Relaxed surfaces of CaHgMo2O8 (I-4)

Miller indices refer to the conventional cell with roughly a = 5.2 Å, c = 11.5 Å. A slab's termination, or an adsorbate's site, needn't be the most stable one. Unless it was free, the lattice is the bulk crystal's, which may come from another functional.

A (001) slab (2 Ca, 2 Hg, 4 Mo and 16 O atoms), relaxed in r2SCAN with the first 8 atoms held:
24
Lattice="5.2363 0 0 0 5.2363 0 0 0 25.4872" pbc="T T F"
Hg 2.618 0 11.314
Mo 0 2.618 11.314
O 0.786 1.359 12.294
O 4.451 3.877 12.294
O 3.42 1.355 13.193
O 1.817 3.881 13.193
Ca 0 0 14.155
Mo 2.618 2.618 14.155
O 4.364 1.156 7.547
O 0.872 4.081 7.547
Mo 0 0 8.526
Ca 2.618 2.618 8.585
O 1.285 0.904 9.425
O 3.951 4.333 9.425
O 3.983 1.784 10.356
O 1.254 3.453 10.356
O 1.394 1.731 15.095
O 3.842 3.506 15.095
O 3.919 0.915 16.058
O 1.317 4.321 16.058
Hg 0 2.618 16.93
Mo 2.618 0 16.951
O 1.743 1.147 17.936
O 3.493 4.089 17.936

A (100) slab (4 Ca, 4 Hg, 8 Mo and 32 O atoms), relaxed in r2SCAN with the first 16 atoms held:
48
Lattice="5.2363 0 0 0 11.3667 0 0 0 25.4008" pbc="T T F"
Mo 2.618 0 11.391
Mo 0 2.842 11.391
Ca 2.618 5.683 11.391
Hg 0 8.525 11.391
O 3.977 3.822 12.177
O 1.355 10.405 12.193
O 3.42 0.962 12.654
O 0.786 1.861 12.65
O 4.435 6.645 12.746
O 1.833 7.545 12.75
O 1.263 4.721 13.208
O 3.877 9.505 13.224
Ca 0 0 14.009
Hg 2.618 2.842 14.009
Mo 0 5.683 14.009
Mo 2.618 8.525 14.009
O 4.897 6.295 7.429
O 2.245 7.597 7.528
O 1.257 4.018 7.969
O 3.789 9.85 7.984
Mo 0.281 5.406 8.715
Mo 2.792 8.606 8.765
Hg 2.779 2.973 8.942
Ca 0.038 11.193 8.981
O 1.373 9.495 9.519
O 4.095 4.74 9.627
O 1.139 6.479 9.849
O 4.447 1.913 9.995
O 1.815 0.962 10.114
O 3.67 7.652 10.059
O 3.918 10.448 10.638
O 1.271 3.837 10.731
O 1.347 9.521 14.67
O 3.937 4.765 14.762
O 4.185 1.969 15.342
O 0.803 6.646 15.287
O 3.407 7.596 15.406
O 1.48 0.796 15.552
O 3.759 10.423 15.774
O 1.246 3.812 15.882
Ca 2.581 5.51 16.42
Hg 5.076 8.657 16.459
Mo 5.062 2.923 16.636
Mo 2.337 11.089 16.686
O 4.065 4.167 17.417
O 1.361 9.701 17.432
O 0.373 1.914 17.872
O 2.957 0.612 17.971

A (112) slab (4 Ca, 4 Hg, 8 Mo and 32 O atoms), relaxed in r2SCAN with the first 22 atoms held:
48
Lattice="6.7831 0 0 0 7.4053 0 0 0 27.8218" pbc="T T F"
O 4.134 1.46 11.56
O 6.365 7.079 11.661
O 3.778 5.945 12.107
Mo 4.762 0 12.359
Mo 1.37 1.851 12.359
Ca 4.762 3.703 12.359
Hg 1.37 5.554 12.359
O 2.375 3.297 12.614
O 6.543 2.186 13.035
O 2.009 0.405 13.175
O 6.1 5.219 13.715
O 4.771 0.326 14.107
O 2.113 5.163 14.663
O 4.344 3.376 14.763
O 1.757 2.243 15.21
Ca 2.741 0 15.461
Hg 6.132 1.851 15.461
Mo 2.741 3.703 15.461
Mo 6.132 5.554 15.461
O 0.353 7 15.716
O 4.522 5.889 16.138
O 6.771 4.108 16.277
O 3.223 5.457 7.546
O 6.4 5.08 8.431
O 1.823 3.284 8.694
O 5.953 2.193 8.833
Mo 0.162 3.637 9.247
Mo 3.421 5.654 9.211
Hg 3.557 1.992 9.298
O 4.397 7.204 9.384
Ca 6.724 7.333 9.368
O 1.82 6.046 9.913
O 4.153 4.191 9.991
O 1.311 1.473 10.628
O 0.064 3.993 11.005
O 4.082 1.559 16.831
O 2.724 4.053 17.198
O 0.102 1.43 17.847
O 2.376 6.871 17.982
Ca 0.628 3.594 18.432
Hg 4.242 5.685 18.53
O 6.548 5.857 18.475
Mo 4.072 1.975 18.586
Mo 0.764 7.363 18.667
O 5.053 3.476 18.934
O 2.446 2.263 19.168
O 4.682 0.574 19.435
O 0.912 0.191 20.33

A (101) slab (3 Ca, 3 Hg, 6 Mo and 24 O atoms), relaxed in r2SCAN with the first 20 atoms held:
36
Lattice="5.2363 0 0 -2.6182 6.2574 0 0 0 31.2023" pbc="T T F"
O 1.817 0.307 11.886
O 4.451 1.122 12.266
Mo 0 5.162 12.631
O -1.263 3.953 12.956
O 1.259 2.705 13.516
Mo 0 1.485 13.82
O 0.801 5.507 14.18
O 0.786 0.068 14.553
O 3.977 2.047 14.943
Ca 2.618 4.066 15.009
Hg 2.618 0.39 16.198
O 1.263 2.433 16.256
O -0.801 4.373 16.642
O 1.833 5.188 17.022
Mo 0 2.971 17.387
O 3.973 1.762 17.712
O 1.259 0.514 18.272
Mo 2.618 5.552 18.576
O 0.801 3.316 18.936
O 3.404 4.135 19.309
O -0.387 3.183 7.697
O 1.27 5.112 8.858
Mo 0.23 3.726 9.169
O 1.028 2.226 9.918
O -1.224 4.235 10.169
Ca -2.502 6.204 10.287
Hg 2.668 2.616 11.428
O 1.279 4.659 11.514
Ca 2.593 1.834 19.667
O 1.393 6.174 19.682
O 1.217 0.3 21.087
Hg -0.175 4.361 21.129
O 4.231 2.239 21.322
Mo -0.283 0.678 22.015
O 1.248 5.508 22.256
O 0.246 1.089 23.557

A (123) slab (6 Ca, 6 Hg, 12 Mo and 48 O atoms), relaxed in r2SCAN with the first 32 atoms held:
72
Lattice="6.7831 0 0 -2.0211 11.533 0 0 0 28.8103" pbc="T T F"
O 5.746 2.308 12.02
O 0.96 10.08 12.107
Mo 4.762 0.835 12.17
O 1.403 6.976 12.269
O 2.732 4.45 12.566
Mo -0.651 10.584 12.668
O 3.159 1.337 12.755
O 5.128 9.123 12.812
Ca 2.741 8.801 13.166
O 3.368 11.176 13.332
O 5.494 4.625 13.486
Hg -0.651 7.018 13.664
O 3.725 6.709 14.012
O 0.96 2.948 14.099
Mo 2.741 5.235 14.162
O -0.619 11.377 14.261
O 0.711 8.851 14.558
Mo 6.132 3.452 14.66
O 1.138 5.737 14.747
O 5.128 1.991 14.804
Ca 2.741 1.669 15.158
O 3.368 4.044 15.324
O 3.472 9.026 15.478
Hg 4.111 11.419 15.656
O 1.704 11.11 16.004
O -1.061 7.348 16.091
Mo 0.72 9.636 16.154
O -0.619 4.244 16.253
O 0.711 1.719 16.55
Mo 4.111 7.853 16.652
O -0.883 10.138 16.739
O 3.107 6.392 16.796
O 2.892 2.256 7.5
O 5.319 1.099 8.224
O 4.536 7.26 8.541
Mo 3.652 1.403 8.744
O 0.533 11.433 8.898
Ca -1.844 11.462 9.308
O 0.757 7.212 9.488
Hg 1.269 9.512 9.717
O -1.132 9.389 9.93
Mo 4.673 7.877 10.105
O 3.518 2.493 10.2
O 3 5.702 10.227
O 4.822 0.03 10.59
Mo 1.37 6.094 10.696
O 3.078 8.564 10.664
O 0.419 4.532 10.753
Ca 4.766 4.388 11.197
O 5.379 6.686 11.27
O 0.788 0.276 11.483
Hg 1.434 2.657 11.671
Ca 0.678 6.032 17.095
O 1.309 8.432 17.31
O 3.544 1.989 17.546
Hg 4.15 4.258 17.76
O 1.756 4.086 18.086
Mo 0.845 2.525 18.156
O 4.198 8.652 18.23
O 5.578 0.067 18.333
O 5.314 6.074 18.629
O 6.048 2.933 18.724
Mo 4.001 0.751 18.798
Ca -1.269 10.512 19.016
O 1.043 10.64 19.055
O 1.528 1.268 19.222
Hg 2.033 8.979 19.739
Mo 4.941 7.1 20.111
O -0.774 8.521 20.187
O 4.225 1.44 20.314
O 3.144 7.45 20.442
O 5.371 6.133 21.417

A (114) slab (5 Ca, 5 Hg, 10 Mo and 40 O atoms), relaxed in r2SCAN with the first 28 atoms held:
60
Lattice="7.4053 0 0 3.7026 9.3348 0 0 0 28.4742" pbc="T T F"
O 3.376 5.825 11.947
O 4.108 1.124 11.996
O 1.46 2.616 11.985
O 5.889 7.209 12.019
O 7 0.593 12.404
O 7.732 5.204 12.424
Ca 3.703 3.46 12.549
Mo 7.405 3.46 12.549
Mo 5.554 6.659 13.677
Hg 9.257 6.659 13.677
O 2.243 0.196 13.842
O 5.219 4.915 13.779
O 7.079 2.888 14.201
O 8.865 9.013 14.239
O 2.186 4.272 14.273
O 4.108 7.521 14.25
O 4.029 2.267 14.678
O 7 6.99 14.658
Mo 3.703 0.523 14.804
Ca 7.405 0.523 14.804
Mo 1.851 3.722 15.931
Hg 5.554 3.722 15.931
O 1.517 1.978 16.033
O 9.648 6.594 16.096
O 5.889 1.334 16.527
O 7.811 4.584 16.505
O 5.163 6.076 16.494
O 7.079 9.285 16.456
O 2.221 3.138 7.56
Mo 1.921 2.986 9.213
O 9.693 6.042 9.326
Hg 5.569 3.305 9.353
O 1.754 1.256 9.489
O 7.748 3.899 9.589
O 5.259 5.693 9.605
O 5.742 1.005 9.743
O 3.44 3.522 10.088
Ca 7.507 6.201 10.316
Mo 3.719 6.401 10.271
O 3.919 8.135 10.273
Mo 5.548 0.317 11.35
O 8.726 7.947 11.293
Hg 1.779 0.199 11.474
O 5.911 3.15 11.669
O 3.267 4.033 16.939
Ca 7.486 6.923 16.99
Mo 3.712 6.884 17.122
O 4.22 8.613 17.149
Mo 5.41 0.784 18.168
Hg 1.641 0.999 18.249
O 8.955 8.385 18.177
O 5.731 3.59 18.255
O 3.516 6.209 18.716
O 3.844 1.518 18.822
O 7.385 5.802 19.027
O 1.385 3.244 19.075
O 6.796 1.135 19.189
Ca 3.62 3.864 19.161
Mo 7.159 4.09 19.279
O 6.562 3.921 20.866

A (213) slab (6 Ca, 6 Hg, 12 Mo and 48 O atoms), relaxed in r2SCAN with the first 31 atoms held:
72
Lattice="6.7831 0 0 2.0211 11.533 0 0 0 28.0259" pbc="T T F"
O 4.03 3.737 11.671
Ca 6.783 7.132 11.772
O 4.396 6.673 11.908
O 1.781 5.49 12.016
O 8.386 10.572 12.008
O 5.799 9.36 12.133
Hg 3.392 8.915 12.27
O 4.134 0.786 12.392
O 6.792 3.41 12.548
Mo 6.783 10.699 12.768
Mo 1.37 0.949 13.266
O 8.121 8.228 13.486
O 4.03 10.87 13.663
Ca 4.762 2.732 13.764
O 2.375 2.273 13.9
O 6.543 1.089 14.008
O 6.365 6.171 14
O 3.778 4.959 14.125
Hg 1.37 4.515 14.262
O 4.134 7.919 14.384
O 6.792 10.543 14.54
Mo 4.762 6.298 14.76
Mo 8.153 8.081 15.258
O 6.1 3.828 15.478
O 2.009 6.469 15.655
Ca 4.762 9.864 15.756
O 2.375 9.405 15.892
O 4.344 1.77 15.992
O 6.543 8.221 16
O 1.757 0.559 16.117
Hg 6.132 0.114 16.254
O 5.045 10.037 7.616
O 7.07 6.909 7.799
O 2.966 7.805 7.861
Hg 5.148 6.422 8.46
O 7.815 9.768 8.551
Mo 1.46 8.029 8.656
Mo 5.374 9.967 9.268
O 3.523 5.523 9.47
O 5.91 8.318 9.743
O 4.269 0.008 9.781
O 6.039 2.311 9.942
Ca 8.64 11.51 9.886
O 1.903 3.416 10.126
O 3.787 10.17 10.064
Hg 3.322 1.833 10.202
O 6.373 5.116 10.33
O 1.791 7.709 10.388
Mo 6.991 3.537 10.776
Mo 3.395 5.338 11.25
O 1.246 1.121 11.506
O 2.034 3.54 16.342
O 4.774 6.131 16.526
Mo 2.732 1.925 16.727
Mo 6.07 3.791 17.274
O 6.285 10.979 17.49
Ca 2.675 5.392 17.554
O 6.704 2.24 17.857
O 4.461 3.923 17.941
O 7.055 5.127 18.01
O 4.485 8.663 17.961
Hg 6.337 7.325 18.256
O 1.931 7.443 18.266
O 2.267 10.496 18.389
O 2.7 1.816 18.462
Mo 2.908 8.864 18.813
Mo 6.344 10.761 19.296
Ca 0.84 0.791 19.505
O 6.834 9.083 19.644
O 4.73 11.024 19.934
O 5.415 0.355 20.088
O 3.142 8.681 20.478
